Relaxed crystal structures

EuTaO2N (Pmma), relaxed in r2SCAN:
{"group": "Pmma", "cell": {"a": 5.723, "b": 3.953, "c": 5.777}, "sites": [["Eu", "2f", 0.25, 0.5, 0.7321], ["Ta", "2e", 0.25, 0, 0.2328], ["N", "2a", 0, 0, 0], ["O", "2c", 0, 0, 0.5], ["O", "2f", 0.25, 0.5, 0.279]]}

EuTa3N5 (Cmcm), relaxed in r2SCAN:
{"group": "Cmcm", "cell": {"a": 3.114, "b": 10.318, "c": 13.331}, "sites": [["Eu", "4c", 0, 0.5158, 0.25], ["Ta", "4a", 0, 0, 0], ["Ta", "8f", 0, 0.2591, 0.1102], ["N", "4c", 0, 0.2064, 0.25], ["N", "8f", 0, 0.3665, 0.5519], ["N", "8f", 0, 0.1047, 0.6324]]}

EuTa4C3N2 (R-3m), relaxed in r2SCAN:
{"group": "R-3m", "cell": {"a": 3.18, "c": 40.269}, "sites": [["Eu", "3a", 0, 0, 0], ["Ta", "6c", 0, 0, 0.1989], ["Ta", "6c", 0, 0, 0.4053], ["C", "3b", 0, 0, 0.5], ["C", "6c", 0, 0, 0.1031], ["N", "6c", 0, 0, 0.2908]]}

EuTa4N5 (P63/mmc), relaxed in r2SCAN:
{"group": "P6_3/mmc", "cell": {"a": 3.012, "c": 29.083}, "sites": [["Eu", "2a", 0, 0, 0], ["Ta", "4f", "2/3", "1/3", 0.1017], ["Ta", "4f", "2/3", "1/3", 0.2007], ["N", "4f", "1/3", "2/3", 0.0595], ["N", "4f", "1/3", "2/3", 0.1527], ["N", "2c", "1/3", "2/3", 0.25]]}

EuTa4C2N3 (P63mc), relaxed in r2SCAN:
{"group": "P6_3mc", "cell": {"a": 3.14, "c": 27.234}, "sites": [["Eu", "2a", 0, 0, 0], ["N", "2b", "1/3", "2/3", 0.0618], ["Ta", "2b", "2/3", "1/3", 0.1066], ["N", "2b", "1/3", "2/3", 0.1571], ["Ta", "2a", 0, 0, 0.2067], ["C", "2b", "2/3", "1/3", 0.2502], ["Ta", "2b", "1/3", "2/3", 0.2976], ["C", "2a", 0, 0, 0.346], ["Ta", "2b", "2/3", "1/3", 0.3927], ["N", "2b", "1/3", "2/3", 0.4358]]}

EuTa2W2C5 (R-3m), relaxed in r2SCAN:
{"group": "R-3m", "cell": {"a": 3.166, "c": 40.231}, "sites": [["Eu", "3a", 0, 0, 0], ["Ta", "6c", 0, 0, 0.1989], ["W", "6c", 0, 0, 0.4052], ["C", "3b", 0, 0, 0.5], ["C", "6c", 0, 0, 0.1031], ["C", "6c", 0, 0, 0.2899]]}

EuTa4C4N (R3m), relaxed in r2SCAN:
{"group": "R3m", "cell": {"a": 3.19, "c": 40.564}, "sites": [["Eu", "3a", 0, 0, 0], ["Ta", "3a", 0, 0, 0.1987], ["Ta", "3a", 0, 0, 0.8024], ["Ta", "3a", 0, 0, 0.4045], ["Ta", "3a", 0, 0, 0.5944], ["C", "3a", 0, 0, 0.5002], ["C", "3a", 0, 0, 0.1043], ["C", "3a", 0, 0, 0.8969], ["N", "3a", 0, 0, 0.2897], ["C", "3a", 0, 0, 0.7094]]}
